Relaxed structures from a DFT study of these cases:
- an O vacancy with added 2 F near the interface of monoclinic HfO2(001) on amorphous SiO2
- an O vacancy near the interface of monoclinic HfO2(001) on amorphous SiO2

They can include metastable forms and reference structures, such as a clean host or a free molecule. Learned potentials proposed many of the starting structures, and made any amorphous part.

A periodic cell (FHf50O178Si39, charge +1), relaxed in HSE06:
268
Lattice="11.4649 0 0 0.1224 11.5557 0 0 0 26.6217" pbc="T T T"
O 10.52 1.83 0.111
O 0.541 4.085 0.052
O 2.885 8.648 0.088
O 7.949 8.845 0.106
O 3.466 11.327 0.092
O 1.183 6.735 0.191
O 6.164 4.156 0.31
O 2.782 2.305 0.5
O 9.639 5.3 0.518
O 0.593 9.312 0.512
O 7.467 0.26 0.621
O 5.466 7.025 0.742
Hf 5.697 11.412 0.702
Hf 3.563 6.785 0.939
Hf 10.001 9.016 0.978
Hf 0.797 2.234 1.235
Hf 7.765 4.486 1.254
Hf 9.129 0.795 1.419
Hf 4.737 3.2 1.403
Hf 0.132 5.587 1.587
Hf 2.417 10.103 1.561
Hf 6.827 7.991 1.682
O 1.209 0.319 1.783
O 8.319 2.685 1.82
O 3.624 4.909 1.755
O 5.864 9.732 1.893
O 10.627 7.351 1.995
O 5.476 1.447 2.365
O 10.132 10.688 2.394
O 0.91 3.775 2.545
O 7.746 6.164 2.463
O 3.291 8.351 2.562
O 10.828 1.739 2.744
O 8.621 8.665 2.72
O 6.305 4.012 2.827
O 1.675 6.268 2.817
O 3.867 10.959 2.785
O 3.54 2.848 3.223
O 10.329 5.111 3.224
O 8.147 0.552 3.288
O 1.255 9.735 3.268
O 5.886 7.572 3.486
Hf 7.144 2.284 3.697
Hf 2.619 4.616 3.698
Hf 9.494 6.962 3.712
Hf 0.338 11.549 3.66
Hf 4.838 9.34 3.753
Hf 3.97 1.05 4.038
Hf 1.77 7.926 4.131
Hf 8.665 10.293 4.107
Hf 10.858 3.346 4.162
Hf 6.316 5.682 4.18
O 1.939 0.774 4.418
O 8.856 3.028 4.51
O 4.322 5.377 4.483
O 6.656 10.016 4.466
O 11.226 7.56 4.557
O 5.862 1.307 5.039
O 10.545 10.546 5.049
O 1.307 3.63 5.101
O 8.217 5.923 5.115
O 3.644 8.242 5.16
O 11.155 1.456 5.344
O 6.605 3.766 5.386
O 2.066 6.067 5.406
O 8.953 8.375 5.373
O 4.38 10.711 5.356
O 3.594 2.038 5.902
O 1.363 8.961 5.92
O 8.28 11.284 5.933
O 10.495 4.367 5.957
O 5.955 6.584 6.05
Hf 1.595 1.721 6.291
Hf 8.481 4.039 6.347
Hf 10.853 8.61 6.343
Hf 6.282 10.945 6.305
Hf 3.927 6.343 6.376
Hf 9.904 0.406 6.722
Hf 5.318 2.737 6.723
Hf 0.773 5.05 6.783
Hf 7.698 7.338 6.792
Hf 3.106 9.642 6.752
O 8.964 2.217 7.136
O 4.367 4.518 7.146
O 6.713 9.11 7.114
O 2.141 11.434 7.059
O 11.294 6.832 7.214
O 6.204 1.031 7.665
O 1.646 3.335 7.712
O 10.876 10.261 7.656
O 8.563 5.639 7.764
O 3.997 7.941 7.773
O 4.783 10.498 7.947
O 0.101 1.265 7.958
O 7.016 3.605 7.991
O 2.442 5.899 8.026
O 9.347 8.179 8.037
O 8.825 0.064 8.535
O 4.272 2.404 8.542
O 2.005 9.281 8.509
O 11.153 4.686 8.614
O 6.662 7.017 8.684
Hf 7.897 1.85 8.905
Hf 1.082 11.085 8.887
Hf 3.309 4.179 8.964
Hf 10.221 6.487 9.05
Hf 5.665 8.786 8.953
Hf 4.694 0.574 9.297
Hf 0.143 2.867 9.371
Hf 7.092 5.183 9.429
Hf 2.488 7.532 9.449
Hf 9.362 9.812 9.369
O 2.702 0.218 9.692
O 7.381 9.531 9.742
O 9.622 2.423 9.865
O 5.093 4.853 9.867
O 0.512 7.111 9.875
O 11.245 10.091 10.225
O 6.578 0.821 10.267
O 2.005 3.139 10.304
O 8.951 5.355 10.386
O 4.422 7.706 10.399
O 7.319 3.267 10.53
O 5.133 10.208 10.54
O 0.452 0.952 10.563
O 2.831 5.554 10.603
O 9.671 7.89 10.735
O 4.306 1.591 11.085
O 2.108 8.819 11.107
O 11.232 3.844 11.243
O 8.973 10.898 11.184
Hf 2.312 1.177 11.543
O 6.706 6.089 11.52
Hf 9.2 3.608 11.575
Hf 4.703 5.887 11.609
Hf 7.048 10.443 11.628
Hf 0.096 8.229 11.674
Hf 6.112 2.186 11.804
Hf 3.84 9.447 11.914
Hf 10.767 11.483 11.862
Hf 1.533 4.55 12.001
O 1.437 6.785 12.432
Hf 8.402 7.011 12.373
O 7.481 8.726 12.374
O 2.988 11.103 12.394
O 4.999 3.828 12.528
O 9.627 1.616 12.796
O 11.108 9.803 12.766
O 7.181 0.664 12.896
O 2.519 2.866 12.855
O 7.612 3.061 13.028
O 3.941 7.686 13.007
O 9.332 4.943 13.071
O 5.432 10.495 13.145
O 0.68 0.667 13.168
O 3.257 5.347 13.241
O 10.49 7.06 13.167
Si 2.644 6.826 13.503
O 4.713 1.575 13.635
Si 8.242 1.697 13.636
Si 3.961 3.095 13.57
O 0.46 4.755 13.639
Si 10.581 5.567 13.913
Si 4.995 0.043 14.286
O 8.098 6.951 14.367
O 1.634 9.954 14.528
Si 0.841 11.407 14.548
O 2.069 7.317 14.923
O 3.849 3.507 15.096
O 3.924 11.005 15.194
O 10.806 11.134 15.152
O 8.192 1.714 15.261
O 6.095 0.335 15.425
O 10.393 5.366 15.52
Si 1.476 8.691 15.517
O 8.889 9.226 15.488
O 1.568 0.701 15.664
Si 8.26 7.727 15.743
O 11.389 8.655 15.899
Si 10.284 9.839 15.983
Si 6.87 1.495 16.217
Si 2.921 11.456 16.349
O 6.027 2.885 16.407
Si 4.658 3.772 16.455
O 6.83 7.865 16.459
O 4.801 5.378 16.606
O 2.472 8.915 16.81
O 9.152 7.026 16.941
Si 10.309 5.909 17.027
O 2.271 10.242 17.294
O 3.582 0.803 17.423
O 0.272 6.557 17.463
O 10.145 10.273 17.526
O 7.2 0.917 17.694
O 3.677 3.365 17.678
O 4.691 7.834 17.765
Si 6.221 8.376 17.841
Si 4.311 6.263 17.883
O 6.517 9.952 17.901
O 10.048 4.805 18.234
O 2.741 6.125 18.187
Si 3.202 2.024 18.401
O 1.619 1.953 18.699
Si 1.271 6.429 18.707
Si 7.085 11.22 18.706
Si 10.078 10.756 19.033
O 5.152 5.653 19.12
O 10.88 0.502 19.229
O 6.789 7.733 19.234
O 8.526 10.96 19.436
O 1.269 7.83 19.552
Si 0.448 1.612 19.749
Si 10.749 4.496 19.688
O 0.7 5.294 19.706
O 4.017 1.896 19.775
O 5.925 11.471 19.805
O 11.061 2.938 19.983
Si 6.228 6.436 20.025
O 10.775 9.627 20.009
O 7.448 5.451 20.341
Si 0.622 8.893 20.5
F 1.874 10.132 20.486
Si 4.886 0.894 20.675
O 9.861 4.941 20.963
O 1.189 0.997 21.104
O 5.452 6.798 21.412
O 3.711 0.047 21.514
O 5.933 1.72 21.551
Si 8.384 5.053 21.589
Si 2.259 11.398 21.669
O 5.271 4.185 21.975
O 0.615 8.524 22.043
O 7.814 3.633 22.194
Si 6.315 3.029 22.412
Si 5.051 5.697 22.53
O 8.332 6.249 22.697
O 1.733 10.641 22.977
O 3.56 5.815 23.074
Si 0.754 9.366 23.435
O 6.024 5.857 23.808
O 6.092 2.494 23.928
O 10.781 9.854 23.902
Si 7.405 6.638 23.991
O 10.144 0.713 24.331
O 1.713 4.699 24.349
O 7.108 8.192 24.254
O 11.271 2.978 24.417
Si 3.228 5.183 24.543
O 8.288 10.414 24.485
O 3.551 1.431 24.581
O 1.359 8.453 24.595
O 10.71 5.489 24.754
Si 9.805 10.784 24.801
Si 4.823 2.441 24.91
O 4.146 3.893 24.904
Si 0.346 4.361 25.068
Si 11.114 1.612 25.217
O 8.151 6.045 25.299
Si 7.278 9.429 25.303
O 1.15 1.048 25.646
O 3.462 6.232 25.686
O 5.952 10.218 25.718
Si 9.692 6.215 25.773
Si 2.781 1.096 25.981
O 10.157 7.723 25.993
Si 1.387 8.221 26.206
O 5.209 1.837 26.378
O 9.991 10.756 26.405

A periodic cell (FHf50O178Si39, net moment 1 μB), relaxed in HSE06:
268
Lattice="11.4649 0 0 0.1224 11.5557 0 0 0 26.6217" pbc="T T T"
O 10.485 1.807 0.124
O 0.478 4.071 0.079
O 2.87 8.637 0.113
O 7.914 8.819 0.104
O 3.439 11.322 0.103
O 1.158 6.732 0.221
O 6.156 4.15 0.329
O 2.765 2.294 0.522
O 9.59 5.313 0.506
O 0.58 9.298 0.524
O 7.453 0.243 0.635
Hf 5.682 11.404 0.683
O 5.433 7.008 0.776
Hf 3.526 6.777 0.976
Hf 9.982 9.009 0.972
Hf 0.77 2.228 1.238
Hf 7.752 4.482 1.274
Hf 9.112 0.786 1.426
Hf 4.718 3.19 1.405
Hf 0.103 5.586 1.592
Hf 2.392 10.095 1.567
Hf 6.801 7.989 1.686
O 1.18 0.31 1.791
O 8.3 2.678 1.835
O 3.603 4.894 1.776
O 5.829 9.727 1.891
O 10.603 7.346 2.009
O 5.457 1.444 2.375
O 10.112 10.684 2.403
O 7.723 6.165 2.481
O 0.89 3.773 2.557
O 3.266 8.35 2.586
O 8.596 8.665 2.726
O 10.808 1.74 2.753
O 6.285 4.011 2.845
O 1.656 6.263 2.829
O 3.836 10.956 2.804
O 3.526 2.846 3.238
O 10.296 5.107 3.226
O 8.13 0.553 3.301
O 1.231 9.732 3.282
O 5.869 7.578 3.503
Hf 7.128 2.284 3.706
Hf 2.602 4.61 3.707
Hf 9.47 6.965 3.718
Hf 0.321 11.55 3.666
Hf 4.818 9.344 3.761
Hf 3.953 1.048 4.045
Hf 1.75 7.925 4.144
Hf 8.647 10.293 4.11
Hf 10.84 3.349 4.169
Hf 6.295 5.686 4.19
O 1.919 0.784 4.425
O 8.838 3.035 4.522
O 4.301 5.384 4.494
O 6.636 10.026 4.47
O 11.206 7.552 4.573
O 5.843 1.312 5.049
O 1.288 3.632 5.114
O 8.197 5.928 5.128
O 10.526 10.55 5.054
O 3.625 8.246 5.173
O 11.135 1.463 5.348
O 6.587 3.773 5.401
O 2.048 6.072 5.426
O 8.935 8.38 5.381
O 4.363 10.714 5.367
O 3.577 2.041 5.914
O 1.345 8.964 5.931
O 8.263 11.29 5.937
O 10.48 4.382 5.965
O 5.937 6.589 6.062
Hf 1.575 1.734 6.296
Hf 6.266 10.954 6.311
Hf 8.464 4.052 6.358
Hf 3.91 6.351 6.39
Hf 10.835 8.614 6.352
Hf 9.886 0.413 6.722
Hf 5.299 2.747 6.732
Hf 0.754 5.062 6.802
Hf 7.68 7.344 6.803
Hf 3.089 9.647 6.76
O 8.949 2.228 7.141
O 6.697 9.119 7.12
O 2.12 11.439 7.053
O 4.347 4.527 7.156
O 11.296 6.852 7.248
O 6.187 1.042 7.671
O 1.632 3.349 7.725
O 10.86 10.271 7.651
O 8.55 5.651 7.777
O 3.982 7.951 7.781
O 0.086 1.284 7.957
O 7.003 3.618 8.005
O 9.334 8.185 8.045
O 4.768 10.509 7.953
O 2.431 5.909 8.054
O 8.808 0.073 8.531
O 1.99 9.293 8.521
O 4.261 2.424 8.553
O 11.138 4.702 8.626
O 6.646 7.028 8.691
Hf 7.894 1.865 8.912
Hf 1.069 11.105 8.881
Hf 3.304 4.201 8.989
Hf 5.647 8.797 8.961
Hf 10.21 6.505 9.082
Hf 4.684 0.59 9.3
Hf 0.142 2.89 9.382
Hf 7.08 5.199 9.446
Hf 9.352 9.82 9.373
Hf 2.47 7.548 9.472
O 2.689 0.244 9.679
O 7.367 9.524 9.752
O 9.62 2.441 9.869
O 5.074 4.89 9.874
O 0.508 7.094 9.936
O 11.235 10.123 10.205
O 6.57 0.834 10.265
O 2.001 3.172 10.32
O 8.943 5.359 10.391
O 4.406 7.729 10.406
O 7.317 3.283 10.54
O 5.119 10.221 10.547
O 0.449 0.983 10.551
O 2.811 5.591 10.655
O 9.671 7.897 10.749
O 4.3 1.61 11.083
O 2.091 8.819 11.13
O 8.949 10.929 11.152
O 11.235 3.872 11.261
Hf 2.301 1.197 11.534
O 6.696 6.112 11.537
Hf 9.201 3.629 11.587
Hf 4.689 5.915 11.641
Hf 7.038 10.448 11.628
Hf 11.55 8.226 11.729
Hf 6.118 2.186 11.803
Hf 10.743 11.511 11.826
Hf 3.827 9.461 11.928
Hf 1.531 4.58 12.055
O 7.499 8.759 12.411
O 3.001 11.135 12.367
O 4.992 3.845 12.492
Hf 8.366 7.025 12.45
O 1.431 6.849 12.594
O 9.635 1.649 12.75
O 11.004 9.819 12.716
O 7.204 0.652 12.883
O 2.525 2.869 12.856
O 7.609 3.051 13.045
O 3.979 7.69 13.01
O 9.315 4.945 13.102
O 5.433 10.5 13.149
O 0.653 0.625 13.164
O 10.441 7.07 13.218
O 3.263 5.373 13.288
Si 3.987 3.078 13.536
O 4.801 1.59 13.606
Si 8.265 1.684 13.617
Si 2.692 6.864 13.605
O 0.432 4.763 13.672
Si 10.552 5.574 13.963
Si 5.041 0.061 14.293
O 1.59 9.804 14.278
O 7.958 6.917 14.413
Si 0.779 11.246 14.474
O 3.881 3.466 15.053
O 2.286 7.391 15.079
O 10.742 10.957 15.069
O 8.287 1.631 15.234
O 3.91 11.161 15.159
O 6.168 0.261 15.435
O 10.365 5.396 15.562
Si 1.608 8.788 15.553
O 8.963 9.014 15.608
O 1.438 0.387 15.73
Si 8.108 7.641 15.835
O 11.536 8.617 15.991
Si 10.333 9.716 16.041
Si 6.983 1.414 16.209
O 6.134 2.799 16.301
Si 2.836 11.15 16.349
Si 4.709 3.559 16.418
O 6.642 7.981 16.424
O 4.793 5.127 16.721
O 2.437 9.603 16.687
O 8.842 6.766 17.023
Si 10.14 5.801 17.109
O 3.757 2.921 17.519
O 4.339 7.54 17.502
O 10.21 10.284 17.537
O 3.227 0.333 17.67
O 7.32 0.942 17.719
O 11.451 6.577 17.663
Si 5.749 8.316 17.708
F 5.246 9.823 17.675
Si 4.056 6.006 17.865
O 2.472 5.803 18.039
O 7.476 9.869 18.036
O 9.979 4.569 18.203
Si 3.193 1.751 18.431
Si 1.123 6.304 18.771
Si 7.44 11.309 18.836
O 1.699 2.126 18.863
Si 10.343 10.709 19.07
O 11.232 0.384 19.189
O 4.821 5.601 19.231
O 6.285 7.788 19.156
O 1.385 7.652 19.615
O 8.868 11.191 19.592
O 4.17 1.673 19.689
Si 10.652 4.319 19.694
O 0.575 5.146 19.753
O 6.179 11.376 19.837
Si 0.582 1.575 19.884
O 10.922 9.475 19.939
Si 5.942 6.46 20.009
O 10.996 2.785 20.094
O 7.265 5.573 20.262
Si 0.867 8.889 20.495
O 2.005 10.05 20.466
Si 4.992 0.723 20.676
O 9.678 4.867 20.858
O 1.358 0.973 21.199
O 5.961 1.672 21.536
Si 8.224 5.099 21.478
O 5.289 6.792 21.458
O 3.968 11.471 21.526
Si 2.352 11.188 21.576
O 5.133 4.142 21.982
O 0.649 8.459 22.046
O 7.675 3.692 22.116
Si 6.226 3.01 22.376
Si 4.953 5.656 22.554
O 8.236 6.282 22.607
O 1.825 10.581 23.01
O 3.484 5.784 23.144
Si 0.819 9.33 23.398
O 5.982 5.811 23.791
O 6.044 2.489 23.908
Si 7.352 6.625 23.937
O 10.844 9.834 23.912
O 10.117 0.681 24.34
O 7.032 8.168 24.25
O 11.184 2.972 24.442
O 1.697 4.605 24.416
O 8.315 10.339 24.47
O 3.527 1.429 24.603
Si 3.191 5.144 24.606
O 1.358 8.405 24.609
O 10.712 5.502 24.761
Si 9.832 10.727 24.784
Si 4.804 2.426 24.919
O 4.141 3.884 24.985
Si 0.297 4.336 25.089
Si 11.072 1.591 25.222
O 8.143 6.038 25.223
Si 7.265 9.402 25.287
O 1.118 1.072 25.676
O 3.417 6.207 25.737
O 5.957 10.226 25.704
Si 9.66 6.219 25.751
Si 2.752 1.091 25.99
O 10.125 7.721 25.999
Si 1.376 8.21 26.205
O 5.21 1.822 26.385
O 9.976 10.728 26.402

A periodic cell (FHf50O178Si39, charge -1), relaxed in HSE06:
268
Lattice="11.4649 0 0 0.1224 11.5557 0 0 0 26.6217" pbc="T T T"
O 10.489 1.803 0.123
O 0.485 4.065 0.078
O 2.872 8.631 0.11
O 7.917 8.816 0.112
O 3.439 11.315 0.101
O 1.16 6.73 0.217
O 6.152 4.139 0.325
O 2.769 2.284 0.52
O 9.604 5.3 0.52
O 0.581 9.293 0.517
O 7.454 0.239 0.636
Hf 5.683 11.398 0.675
O 5.431 7 0.785
Hf 3.521 6.768 0.972
Hf 9.983 9.004 0.97
Hf 0.773 2.222 1.235
Hf 7.748 4.479 1.266
Hf 9.114 0.78 1.422
Hf 4.713 3.181 1.391
Hf 0.107 5.581 1.591
Hf 2.392 10.089 1.564
Hf 6.801 7.985 1.686
O 1.18 0.304 1.789
O 8.301 2.676 1.828
O 3.6 4.885 1.772
O 5.826 9.722 1.89
O 10.608 7.344 2.011
O 5.456 1.441 2.369
O 10.112 10.681 2.403
O 7.726 6.161 2.476
O 0.892 3.768 2.556
O 3.266 8.347 2.585
O 8.597 8.661 2.726
O 10.81 1.736 2.752
O 6.288 4.009 2.841
O 1.663 6.26 2.826
O 3.834 10.953 2.802
O 3.527 2.841 3.235
O 10.305 5.106 3.232
O 8.133 0.551 3.299
O 1.231 9.728 3.281
O 5.873 7.576 3.506
Hf 7.128 2.283 3.701
Hf 2.604 4.605 3.706
Hf 9.473 6.962 3.718
Hf 0.322 11.546 3.666
Hf 4.818 9.341 3.76
Hf 3.954 1.045 4.043
Hf 1.752 7.921 4.145
Hf 8.648 10.291 4.109
Hf 10.841 3.345 4.17
Hf 6.297 5.681 4.189
O 1.919 0.782 4.421
O 8.838 3.033 4.518
O 4.302 5.38 4.49
O 6.636 10.027 4.465
O 11.208 7.548 4.572
O 5.845 1.31 5.044
O 1.289 3.629 5.113
O 8.199 5.924 5.125
O 10.527 10.547 5.052
O 3.626 8.243 5.172
O 11.136 1.459 5.347
O 6.589 3.77 5.4
O 2.05 6.068 5.425
O 8.936 8.376 5.378
O 4.363 10.712 5.364
O 3.579 2.037 5.912
O 1.346 8.959 5.93
O 8.263 11.284 5.936
O 10.481 4.375 5.966
O 5.937 6.58 6.062
Hf 1.575 1.73 6.299
Hf 6.265 10.95 6.311
Hf 8.464 4.047 6.362
Hf 3.91 6.347 6.393
Hf 10.834 8.609 6.354
Hf 9.885 0.408 6.727
Hf 5.3 2.744 6.734
Hf 0.755 5.057 6.808
Hf 7.681 7.339 6.805
Hf 3.089 9.644 6.763
O 2.118 11.434 7.047
O 8.947 2.224 7.139
O 6.692 9.112 7.111
O 4.349 4.524 7.155
O 11.297 6.848 7.246
O 10.861 10.266 7.648
O 6.186 1.038 7.666
O 1.634 3.343 7.724
O 8.55 5.646 7.773
O 3.982 7.945 7.779
O 4.766 10.505 7.947
O 0.085 1.28 7.955
O 7.004 3.613 8.007
O 9.333 8.181 8.036
O 2.432 5.902 8.055
O 8.81 0.07 8.529
O 4.263 2.424 8.549
O 1.995 9.292 8.523
O 11.14 4.698 8.626
O 6.65 7.024 8.692
Hf 7.894 1.86 8.918
Hf 1.069 11.105 8.885
Hf 3.306 4.199 8.997
Hf 5.647 8.793 8.962
Hf 10.207 6.503 9.088
Hf 4.679 0.587 9.302
Hf 0.141 2.886 9.391
Hf 9.355 9.811 9.379
Hf 7.082 5.195 9.458
Hf 2.472 7.543 9.481
O 2.683 0.255 9.668
O 7.365 9.53 9.738
O 9.618 2.436 9.869
O 5.076 4.883 9.879
O 0.511 7.082 9.934
O 11.239 10.129 10.201
O 6.565 0.834 10.261
O 2.002 3.172 10.32
O 8.949 5.345 10.382
O 4.411 7.727 10.404
O 7.316 3.278 10.545
O 5.114 10.219 10.534
O 0.445 0.984 10.551
O 2.817 5.588 10.658
O 9.678 7.903 10.727
O 4.295 1.609 11.076
O 2.092 8.805 11.129
O 8.948 10.929 11.145
O 11.234 3.859 11.265
Hf 2.295 1.199 11.543
O 6.698 6.099 11.545
Hf 9.197 3.619 11.601
Hf 7.033 10.453 11.622
Hf 4.689 5.903 11.66
Hf 11.55 8.216 11.73
Hf 6.109 2.181 11.813
Hf 10.74 11.509 11.836
Hf 3.836 9.45 11.929
Hf 1.531 4.579 12.069
O 2.993 11.122 12.335
O 7.484 8.758 12.389
O 4.987 3.84 12.501
Hf 8.357 7.028 12.49
O 1.434 6.836 12.592
O 10.985 9.807 12.701
O 9.625 1.644 12.761
O 7.2 0.652 12.869
O 2.527 2.87 12.866
O 3.981 7.672 13.002
O 0.667 0.627 13.148
O 7.602 3.045 13.05
O 9.308 4.939 13.105
O 5.421 10.499 13.121
O 10.444 7.056 13.196
O 3.257 5.366 13.299
O 4.782 1.577 13.597
Si 8.252 1.676 13.635
Si 3.987 3.075 13.563
Si 2.69 6.861 13.615
O 0.422 4.755 13.67
Si 10.545 5.571 13.97
Si 5.023 0.042 14.289
O 1.582 9.81 14.261
O 7.996 6.947 14.423
Si 0.8 11.265 14.478
O 10.754 10.992 15.045
O 3.904 3.467 15.075
O 2.269 7.405 15.071
O 3.891 11.121 15.132
O 8.261 1.618 15.245
O 6.162 0.242 15.396
Si 1.577 8.798 15.546
O 10.364 5.395 15.562
O 8.943 9.087 15.564
O 1.469 0.404 15.714
Si 8.102 7.707 15.855
O 11.495 8.624 15.94
Si 10.318 9.756 16.024
Si 6.961 1.36 16.239
O 6.109 2.748 16.352
O 6.639 7.98 16.408
Si 2.851 11.138 16.359
Si 4.718 3.582 16.461
O 4.843 5.149 16.721
O 2.369 9.617 16.694
O 8.924 6.86 17.012
Si 10.183 5.856 17.106
O 3.725 2.975 17.547
O 10.236 10.321 17.517
O 3.225 0.382 17.64
O 0.082 6.573 17.607
O 4.519 7.624 17.562
F 4.956 9.895 17.57
O 7.304 0.815 17.703
Si 5.932 8.605 17.772
Si 4.188 6.119 17.867
O 2.584 5.896 18.043
O 7.237 9.717 18.031
O 9.996 4.643 18.217
Si 3.18 1.776 18.435
Si 1.206 6.329 18.743
Si 7.36 11.1 18.772
O 1.672 2.102 18.861
Si 10.275 10.709 19.071
O 11.153 0.4 19.245
O 4.907 5.613 19.234
O 6.3 7.876 19.255
O 1.386 7.678 19.611
O 8.795 11.128 19.564
O 4.154 1.676 19.693
Si 10.688 4.368 19.693
O 0.63 5.168 19.719
O 6.133 11.323 19.833
Si 0.549 1.581 19.89
O 10.899 9.473 19.921
Si 5.981 6.524 20.019
O 11.005 2.829 20.093
O 7.306 5.624 20.293
Si 0.847 8.91 20.475
O 1.975 10.081 20.465
Si 4.99 0.7 20.652
O 9.724 4.904 20.879
O 1.332 0.995 21.214
O 5.962 1.653 21.522
Si 8.254 5.107 21.483
O 5.311 6.789 21.489
O 3.947 11.491 21.536
Si 2.336 11.212 21.573
O 5.139 4.124 21.982
O 0.636 8.475 22.035
O 7.689 3.687 22.097
Si 6.241 2.992 22.347
Si 4.97 5.638 22.547
O 8.27 6.25 22.662
O 1.814 10.595 23.014
O 3.498 5.762 23.145
Si 0.819 9.335 23.386
O 5.984 5.777 23.809
O 6.052 2.481 23.893
O 10.845 9.827 23.927
Si 7.351 6.592 23.958
O 10.111 0.677 24.345
O 7.034 8.139 24.272
O 11.19 2.966 24.442
O 1.699 4.607 24.42
O 8.313 10.326 24.476
O 3.531 1.417 24.597
Si 3.202 5.131 24.602
O 1.359 8.406 24.6
O 10.704 5.49 24.769
Si 9.829 10.721 24.785
Si 4.813 2.413 24.901
O 4.137 3.864 25
Si 0.3 4.332 25.087
Si 11.074 1.585 25.219
O 8.128 6.018 25.27
Si 7.266 9.385 25.288
O 1.12 1.067 25.677
O 3.424 6.193 25.739
O 5.959 10.211 25.708
Si 9.655 6.205 25.762
Si 2.756 1.084 25.982
O 10.12 7.709 26.006
Si 1.378 8.207 26.194
O 5.215 1.808 26.374
O 9.972 10.726 26.407
